Relaxed structures from a DFT study of the Σ9 (11 11 -1)/(-1-11)[1-10] asymmetric tilt grain boundary in fcc Rh

They can include metastable forms and reference structures, such as a clean host or a free molecule. Learned potentials proposed many of the starting structures, and made any amorphous part.

One form of the boundary (Rh155), relaxed in r2SCAN:
155
Lattice="2.6874 0 0 1.3437 20.9466 -0.0005 0 4.6475 38.3853" pbc="T T T"
Rh 1.344 0 0
Rh 1.344 3.781 0.211
Rh 1.344 7.579 0.475
Rh 1.344 11.381 0.744
Rh 1.344 15.184 1.017
Rh 1.344 18.971 1.241
Rh 2.687 1.804 1.448
Rh 2.687 5.588 1.655
Rh 2.687 9.391 1.932
Rh 2.687 13.198 2.199
Rh 2.687 16.996 2.486
Rh 2.687 20.783 2.696
Rh 1.344 3.615 2.895
Rh 1.344 7.398 3.132
Rh 1.344 11.201 3.398
Rh 1.344 15.006 3.691
Rh 1.344 18.811 3.928
Rh 2.687 1.656 4.142
Rh 2.687 5.426 4.336
Rh 2.687 9.203 4.606
Rh 2.687 13.015 4.869
Rh 2.687 16.819 5.168
Rh 2.687 20.634 5.377
Rh 1.344 3.454 5.574
Rh 1.344 7.203 5.833
Rh 1.344 10.986 6.078
Rh 1.344 14.867 6.417
Rh 1.344 18.656 6.613
Rh 2.687 1.508 6.843
Rh 2.687 5.249 6.98
Rh 2.687 8.969 7.232
Rh 2.687 12.805 7.424
Rh 2.687 16.728 7.86
Rh 2.687 20.46 8.061
Rh 1.344 3.348 8.338
Rh 1.344 7.737 9.228
Rh 2.687 14.736 9.32
Rh 1.344 18.519 9.284
Rh 2.687 5.435 9.443
Rh 2.687 10.125 9.413
Rh 2.687 1.313 9.45
Rh 1.344 12.387 9.52
Rh 1.344 15.545 11.447
Rh 2.687 17.861 11.436
Rh 1.344 20.204 11.355
Rh 2.687 3.845 11.478
Rh 1.344 6.219 11.544
Rh 2.687 8.521 11.522
Rh 1.344 1.561 11.606
Rh 1.344 10.844 11.609
Rh 2.687 13.208 11.616
Rh 1.344 17.069 13.644
Rh 2.687 19.403 13.622
Rh 1.344 3.105 13.697
Rh 2.687 5.417 13.721
Rh 1.344 7.752 13.715
Rh 2.687 14.758 13.711
Rh 1.344 21.705 13.733
Rh 2.687 10.065 13.765
Rh 1.344 12.405 13.769
Rh 1.344 18.622 15.836
Rh 2.687 2.323 15.903
Rh 1.344 4.644 15.905
Rh 2.687 6.965 15.906
Rh 1.344 9.287 15.939
Rh 2.687 11.626 15.935
Rh 1.344 13.972 15.901
Rh 2.687 16.306 15.875
Rh 2.687 20.931 15.889
Rh 2.687 3.872 18.096
Rh 1.344 6.197 18.113
Rh 2.687 8.515 18.121
Rh 1.344 10.845 18.123
Rh 2.687 13.187 18.097
Rh 1.344 15.527 18.07
Rh 2.687 17.854 18.059
Rh 1.344 20.168 18.084
Rh 2.687 22.491 18.093
Rh 1.344 3.102 20.293
Rh 2.687 5.425 20.302
Rh 1.344 7.739 20.327
Rh 2.687 10.066 20.315
Rh 1.344 12.406 20.288
Rh 2.687 14.748 20.262
Rh 1.344 17.078 20.264
Rh 2.687 19.396 20.273
Rh 1.344 21.721 20.289
Rh 2.687 16.306 22.447
Rh 1.344 4.662 22.496
Rh 2.687 6.971 22.55
Rh 1.344 9.287 22.51
Rh 2.687 11.621 22.484
Rh 1.344 13.967 22.451
Rh 1.344 18.628 22.48
Rh 2.687 20.949 22.48
Rh 1.344 23.27 22.482
Rh 2.687 13.188 24.617
Rh 1.344 15.528 24.62
Rh 2.687 3.889 24.652
Rh 2.687 8.524 24.741
Rh 1.344 10.836 24.675
Rh 2.687 17.841 24.67
Rh 1.344 20.176 24.664
Rh 2.687 22.488 24.688
Rh 1.344 6.19 24.764
Rh 1.344 12.385 26.769
Rh 2.687 14.749 26.776
Rh 2.687 19.374 26.841
Rh 2.687 24.032 26.779
Rh 1.344 7.733 26.95
Rh 2.687 10.048 26.939
Rh 1.344 17.072 26.864
Rh 1.344 21.748 26.908
Rh 2.687 5.39 27.03
Rh 2.687 13.206 28.865
Rh 1.344 20.158 28.942
Rh 1.344 24.28 28.935
Rh 1.344 15.468 28.973
Rh 2.687 7.074 29.101
Rh 1.344 10.857 29.065
Rh 2.687 17.857 29.157
Rh 2.687 22.245 30.047
Rh 1.344 5.133 30.325
Rh 1.344 8.865 30.525
Rh 1.344 12.788 30.961
Rh 1.344 16.624 31.154
Rh 1.344 20.344 31.405
Rh 1.344 24.085 31.542
Rh 2.687 6.937 31.772
Rh 2.687 10.726 31.968
Rh 2.687 14.607 32.307
Rh 2.687 18.39 32.552
Rh 2.687 22.14 32.812
Rh 1.344 4.959 33.008
Rh 1.344 8.774 33.218
Rh 1.344 12.578 33.517
Rh 1.344 16.39 33.779
Rh 1.344 20.167 34.05
Rh 1.344 23.937 34.243
Rh 2.687 6.782 34.458
Rh 2.687 10.587 34.695
Rh 2.687 14.392 34.987
Rh 2.687 18.195 35.253
Rh 2.687 21.978 35.49
Rh 1.344 4.81 35.689
Rh 1.344 8.597 35.9
Rh 1.344 12.395 36.186
Rh 1.344 16.202 36.453
Rh 1.344 20.005 36.73
Rh 1.344 23.789 36.938
Rh 2.687 6.623 37.145
Rh 2.687 10.409 37.368
Rh 2.687 14.212 37.642
Rh 2.687 18.015 37.91
Rh 2.687 21.813 38.175

One form of the boundary (Rh143), relaxed in r2SCAN:
143
Lattice="2.6874 0 0 1.3437 20.9465 -0.0187 0 -7.0767 35.4431" pbc="T T T"
Rh 1.344 1.884 0.126
Rh 1.344 5.669 0.344
Rh 1.344 9.479 0.591
Rh 1.344 13.286 0.875
Rh 1.344 17.084 1.118
Rh 2.687 -0.095 1.356
Rh 2.687 3.694 1.572
Rh 2.687 7.498 1.778
Rh 2.687 11.299 2.074
Rh 2.687 15.1 2.339
Rh 2.687 18.879 2.587
Rh 1.344 1.713 2.809
Rh 1.344 5.509 3.008
Rh 1.344 9.321 3.256
Rh 1.344 13.109 3.538
Rh 1.344 16.898 3.807
Rh 2.687 -0.257 4.064
Rh 2.687 3.538 4.258
Rh 2.687 7.333 4.42
Rh 2.687 11.134 4.74
Rh 2.687 14.862 5.014
Rh 2.687 18.703 5.274
Rh 1.344 1.563 5.511
Rh 1.344 5.379 5.714
Rh 1.344 9.2 5.924
Rh 1.344 12.86 6.268
Rh 1.344 16.651 6.455
Rh 2.687 -0.364 6.771
Rh 2.687 3.414 6.878
Rh 2.687 7.271 6.984
Rh 2.687 10.855 7.529
Rh 2.687 14.654 7.716
Rh 2.687 18.403 7.911
Rh 1.344 8.889 8.807
Rh 2.687 1.84 8.919
Rh 1.344 12.688 8.939
Rh 1.344 4.192 9.001
Rh 1.344 -0.379 9.054
Rh 1.344 16.5 9.066
Rh 2.687 6.411 9.161
Rh 1.344 10.441 10.973
Rh 2.687 8.126 11.108
Rh 2.687 12.736 11.145
Rh 1.344 15.021 11.102
Rh 2.687 17.433 11.121
Rh 2.687 -1.224 11.167
Rh 1.344 1.117 11.167
Rh 2.687 3.413 11.196
Rh 1.344 5.735 11.252
Rh 1.344 -2.012 13.341
Rh 1.344 7.322 13.329
Rh 2.687 9.657 13.255
Rh 1.344 11.949 13.31
Rh 2.687 14.287 13.296
Rh 1.344 16.613 13.311
Rh 2.687 0.325 13.358
Rh 1.344 2.651 13.376
Rh 2.687 4.959 13.402
Rh 2.687 -2.788 15.531
Rh 1.344 -0.463 15.545
Rh 2.687 6.535 15.533
Rh 1.344 8.878 15.473
Rh 2.687 11.195 15.499
Rh 1.344 13.518 15.501
Rh 2.687 15.84 15.493
Rh 2.687 1.86 15.551
Rh 1.344 4.193 15.577
Rh 2.687 -1.234 17.74
Rh 1.344 1.092 17.746
Rh 1.344 5.749 17.743
Rh 2.687 8.089 17.693
Rh 1.344 10.42 17.684
Rh 2.687 12.746 17.691
Rh 1.344 15.073 17.697
Rh 2.687 17.392 17.7
Rh 2.687 3.418 17.752
Rh 1.344 -2.002 19.944
Rh 2.687 0.32 19.936
Rh 1.344 2.643 19.938
Rh 1.344 7.303 19.903
Rh 2.687 9.645 19.86
Rh 1.344 11.978 19.886
Rh 2.687 14.302 19.892
Rh 1.344 16.626 19.906
Rh 2.687 4.961 19.964
Rh 1.344 8.879 22.034
Rh 2.687 -2.774 22.126
Rh 1.344 -0.449 22.141
Rh 2.687 1.89 22.126
Rh 2.687 6.516 22.108
Rh 2.687 11.188 22.061
Rh 1.344 13.513 22.078
Rh 2.687 15.85 22.096
Rh 1.344 4.182 22.182
Rh 2.687 8.104 24.184
Rh 1.344 10.425 24.241
Rh 1.344 -3.595 24.316
Rh 2.687 -1.182 24.335
Rh 1.344 1.102 24.292
Rh 1.344 5.712 24.329
Rh 2.687 12.721 24.27
Rh 1.344 15.062 24.27
Rh 2.687 3.397 24.464
Rh 1.344 7.428 26.276
Rh 2.687 -2.662 26.371
Rh 2.687 9.646 26.436
Rh 2.687 14.217 26.383
Rh 2.687 1.15 26.497
Rh 1.344 11.999 26.518
Rh 2.687 4.949 26.629
Rh 1.344 -4.564 27.525
Rh 1.344 -0.816 27.721
Rh 1.344 2.984 27.908
Rh 1.344 6.567 28.452
Rh 1.344 10.424 28.558
Rh 1.344 14.202 28.666
Rh 2.687 -2.812 28.982
Rh 2.687 0.978 29.169
Rh 2.687 4.638 29.512
Rh 2.687 8.459 29.723
Rh 2.687 12.276 29.925
Rh 1.344 -4.865 30.163
Rh 1.344 -1.024 30.422
Rh 1.344 2.704 30.697
Rh 1.344 6.505 31.016
Rh 1.344 10.3 31.178
Rh 1.344 14.095 31.372
Rh 2.687 -3.059 31.63
Rh 2.687 0.729 31.899
Rh 2.687 4.518 32.181
Rh 2.687 8.329 32.429
Rh 2.687 12.125 32.628
Rh 1.344 -5.041 32.85
Rh 1.344 -1.262 33.098
Rh 1.344 2.54 33.363
Rh 1.344 6.341 33.658
Rh 1.344 10.145 33.864
Rh 1.344 13.933 34.081
Rh 2.687 -3.246 34.319
Rh 2.687 0.552 34.562
Rh 2.687 4.359 34.846
Rh 2.687 8.169 35.093
Rh 2.687 11.954 35.31

One form of the boundary (Rh144), relaxed in r2SCAN:
144
Lattice="2.6874 0 0 1.3437 20.9466 0 0 -8.894 35.7424" pbc="T T T"
Rh 1.344 1.898 0.114
Rh 1.344 5.688 0.336
Rh 1.344 9.485 0.611
Rh 1.344 13.268 0.855
Rh 1.344 17.068 1.116
Rh 2.687 -0.08 1.34
Rh 2.687 3.708 1.573
Rh 2.687 7.503 1.813
Rh 2.687 11.287 2.072
Rh 2.687 15.07 2.329
Rh 2.687 18.892 2.563
Rh 1.344 1.743 2.808
Rh 1.344 5.53 3.008
Rh 1.344 9.301 3.3
Rh 1.344 13.069 3.551
Rh 1.344 16.883 3.792
Rh 2.687 -0.221 4.03
Rh 2.687 3.549 4.25
Rh 2.687 7.31 4.515
Rh 2.687 11.084 4.772
Rh 2.687 14.874 5.004
Rh 2.687 18.728 5.216
Rh 1.344 1.629 5.514
Rh 1.344 5.35 5.637
Rh 1.344 9.085 5.979
Rh 1.344 12.865 6.229
Rh 1.344 16.725 6.432
Rh 2.687 -0.405 6.678
Rh 2.687 3.523 7.067
Rh 2.687 10.821 7.538
Rh 2.687 14.737 7.653
Rh 2.687 18.543 7.863
Rh 2.687 8.058 7.986
Rh 1.344 1.435 8.101
Rh 1.344 5.734 8.055
Rh 1.344 12.756 8.847
Rh 1.344 16.532 9.118
Rh 2.687 -0.569 9.377
Rh 1.344 4.078 10.103
Rh 2.687 6.437 10.199
Rh 1.344 8.755 10.165
Rh 2.687 11.015 10.208
Rh 2.687 1.819 10.276
Rh 2.687 14.542 10.29
Rh 1.344 -2.529 10.412
Rh 2.687 -1.294 12.323
Rh 2.687 12.64 12.301
Rh 1.344 0.987 12.398
Rh 2.687 3.336 12.356
Rh 1.344 5.642 12.381
Rh 2.687 7.977 12.364
Rh 1.344 10.315 12.369
Rh 1.344 14.956 12.463
Rh 2.687 17.203 12.507
Rh 1.344 11.849 14.543
Rh 1.344 -2.105 14.577
Rh 2.687 0.211 14.573
Rh 1.344 2.547 14.571
Rh 2.687 4.868 14.573
Rh 1.344 7.19 14.561
Rh 2.687 9.514 14.565
Rh 2.687 14.147 14.621
Rh 1.344 16.486 14.638
Rh 2.687 -2.884 16.759
Rh 1.344 -0.561 16.765
Rh 2.687 1.757 16.781
Rh 1.344 4.082 16.768
Rh 2.687 6.413 16.776
Rh 1.344 8.737 16.764
Rh 2.687 11.068 16.75
Rh 1.344 13.383 16.788
Rh 2.687 15.71 16.809
Rh 1.344 -3.658 18.933
Rh 2.687 -1.33 18.954
Rh 1.344 0.984 18.992
Rh 2.687 3.316 18.979
Rh 1.344 5.639 18.967
Rh 2.687 7.971 18.975
Rh 1.344 10.296 18.961
Rh 2.687 12.614 18.977
Rh 1.344 14.937 18.984
Rh 2.687 -4.433 21.104
Rh 1.344 -2.095 21.122
Rh 2.687 0.204 21.199
Rh 1.344 2.538 21.177
Rh 2.687 4.863 21.181
Rh 1.344 7.185 21.169
Rh 2.687 9.506 21.171
Rh 1.344 11.842 21.169
Rh 2.687 14.157 21.166
Rh 1.344 -5.15 23.235
Rh 2.687 -2.903 23.279
Rh 2.687 11.066 23.344
Rh 1.344 -0.587 23.441
Rh 2.687 1.738 23.373
Rh 1.344 4.075 23.378
Rh 2.687 6.411 23.362
Rh 1.344 8.716 23.387
Rh 1.344 13.346 23.42
Rh 2.687 14.582 25.331
Rh 1.344 -2.489 25.453
Rh 1.344 1.038 25.535
Rh 1.344 5.615 25.544
Rh 1.344 10.233 25.466
Rh 2.687 3.298 25.578
Rh 2.687 7.975 25.639
Rh 1.344 12.621 26.365
Rh 2.687 -4.479 26.624
Rh 2.687 -0.703 26.895
Rh 2.687 10.617 27.642
Rh 2.687 6.319 27.688
Rh 1.344 3.994 27.757
Rh 1.344 -6.49 27.879
Rh 1.344 -2.685 28.089
Rh 1.344 1.232 28.204
Rh 1.344 8.53 28.675
Rh 1.344 12.457 29.065
Rh 2.687 -4.672 29.311
Rh 2.687 -0.813 29.514
Rh 2.687 2.968 29.764
Rh 2.687 6.703 30.105
Rh 2.687 10.423 30.229
Rh 1.344 -6.676 30.527
Rh 1.344 -2.821 30.738
Rh 1.344 0.969 30.97
Rh 1.344 4.742 31.227
Rh 1.344 8.503 31.492
Rh 1.344 12.273 31.713
Rh 2.687 -4.83 31.95
Rh 2.687 -1.016 32.191
Rh 2.687 2.751 32.442
Rh 2.687 6.523 32.734
Rh 2.687 10.309 32.935
Rh 1.344 -6.84 33.179
Rh 1.344 -3.018 33.413
Rh 1.344 0.766 33.67
Rh 1.344 4.55 33.93
Rh 1.344 8.345 34.169
Rh 1.344 12.132 34.402
Rh 2.687 -5.016 34.627
Rh 2.687 -1.215 34.887
Rh 2.687 2.567 35.131
Rh 2.687 6.365 35.407
Rh 2.687 10.155 35.629

One form of the boundary (Rh148), relaxed in r2SCAN:
148
Lattice="2.6874 0 0 1.3437 20.9466 0.0023 -1.3437 -2.5665 36.6676" pbc="T T T"
Rh 1.344 1.892 0.119
Rh 1.344 5.684 0.342
Rh 1.344 9.478 0.594
Rh 1.344 13.283 0.871
Rh 1.344 17.082 1.107
Rh 0 -0.079 1.331
Rh 2.687 3.701 1.577
Rh 2.687 7.502 1.806
Rh 2.687 11.296 2.078
Rh 2.687 15.101 2.32
Rh 2.687 18.877 2.539
Rh 1.344 1.699 2.82
Rh 1.344 5.491 3.032
Rh 1.344 9.346 3.315
Rh 1.344 13.117 3.555
Rh 1.344 16.918 3.8
Rh 0 -0.271 3.955
Rh 2.687 3.478 4.201
Rh 2.687 7.319 4.378
Rh 2.687 11.174 4.774
Rh 2.687 14.919 5.007
Rh 2.687 18.762 5.292
Rh 1.344 2.207 6.177
Rh 1.344 12.969 6.213
Rh 2.687 9.219 6.289
Rh 0 -0.104 6.414
Rh 2.687 4.602 6.395
Rh 1.344 16.723 6.402
Rh 1.344 6.861 6.482
Rh 1.344 14.665 8.279
Rh 1.344 10.024 8.391
Rh 2.687 12.323 8.356
Rh 1.344 19.243 8.42
Rh 1.344 0.684 8.494
Rh 0 2.982 8.469
Rh 1.344 5.319 8.572
Rh 2.687 7.69 8.576
Rh 2.687 16.967 8.555
Rh 2.687 13.865 10.545
Rh 1.344 11.541 10.574
Rh 2.687 18.51 10.643
Rh 0 -0.128 10.659
Rh 1.344 2.213 10.661
Rh 0 4.526 10.714
Rh 1.344 6.878 10.722
Rh 2.687 9.242 10.663
Rh 1.344 16.153 10.664
Rh 1.344 9.979 12.848
Rh 2.687 12.302 12.803
Rh 1.344 14.603 12.802
Rh 1.344 0.655 12.86
Rh 0 2.976 12.882
Rh 1.344 5.313 12.894
Rh 2.687 7.651 12.882
Rh 2.687 16.95 12.853
Rh 1.344 19.28 12.854
Rh 1.344 11.524 15.017
Rh 2.687 13.849 15.013
Rh 1.344 16.173 15.023
Rh 2.687 18.503 15.038
Rh 0 -0.115 15.052
Rh 1.344 2.209 15.065
Rh 0 4.538 15.072
Rh 1.344 6.867 15.072
Rh 2.687 9.195 15.051
Rh 1.344 -0.891 17.239
Rh 1.344 8.416 17.247
Rh 2.687 10.748 17.221
Rh 1.344 13.072 17.208
Rh 2.687 15.397 17.21
Rh 1.344 17.726 17.222
Rh 0 1.433 17.253
Rh 1.344 3.757 17.259
Rh 0 6.085 17.259
Rh 1.344 0.659 19.446
Rh 0 7.636 19.447
Rh 1.344 9.969 19.421
Rh 2.687 12.3 19.409
Rh 1.344 14.627 19.408
Rh 2.687 16.951 19.415
Rh 1.344 19.276 19.429
Rh 0 2.988 19.457
Rh 1.344 5.312 19.46
Rh 0 -0.119 21.629
Rh 1.344 2.211 21.644
Rh 0 9.189 21.616
Rh 1.344 11.517 21.596
Rh 2.687 13.846 21.596
Rh 1.344 16.175 21.603
Rh 2.687 18.499 21.615
Rh 0 4.535 21.655
Rh 1.344 6.86 21.651
Rh 1.344 -0.895 23.814
Rh 0 1.434 23.815
Rh 1.344 8.405 23.819
Rh 0 10.733 23.786
Rh 1.344 13.071 23.774
Rh 2.687 15.408 23.786
Rh 1.344 17.729 23.808
Rh 1.344 3.782 23.866
Rh 0 6.082 23.865
Rh 1.344 11.506 25.945
Rh 0 -0.126 26.025
Rh 1.344 2.231 26.004
Rh 0 9.143 26.005
Rh 2.687 13.858 25.954
Rh 1.344 16.171 26.007
Rh 2.687 18.512 26.008
Rh 0 4.52 26.123
Rh 1.344 6.843 26.094
Rh 0 1.417 28.113
Rh 0 10.694 28.092
Rh 1.344 13.066 28.096
Rh 1.344 -0.858 28.248
Rh 2.687 15.402 28.199
Rh 1.344 17.7 28.173
Rh 0 6.061 28.312
Rh 1.344 8.36 28.277
Rh 1.344 3.719 28.389
Rh 1.344 11.523 30.185
Rh 1.344 1.661 30.266
Rh 0 13.782 30.273
Rh 2.687 18.488 30.254
Rh 0 9.165 30.379
Rh 1.344 5.415 30.455
Rh 1.344 16.178 30.49
Rh 0 -0.378 31.376
Rh 0 3.465 31.661
Rh 0 7.211 31.893
Rh 0 11.065 32.29
Rh 0 14.907 32.467
Rh 1.344 -2.291 32.71
Rh 1.344 1.466 32.867
Rh 1.344 5.267 33.113
Rh 1.344 9.038 33.353
Rh 1.344 12.893 33.636
Rh 1.344 16.685 33.847
Rh 0 -0.492 34.128
Rh 0 3.283 34.348
Rh 0 7.088 34.59
Rh 0 10.882 34.862
Rh 0 14.683 35.091
Rh 2.687 18.463 35.337
Rh 1.344 1.302 35.561
Rh 1.344 5.101 35.797
Rh 1.344 8.906 36.073
Rh 1.344 12.7 36.326
Rh 1.344 16.492 36.549
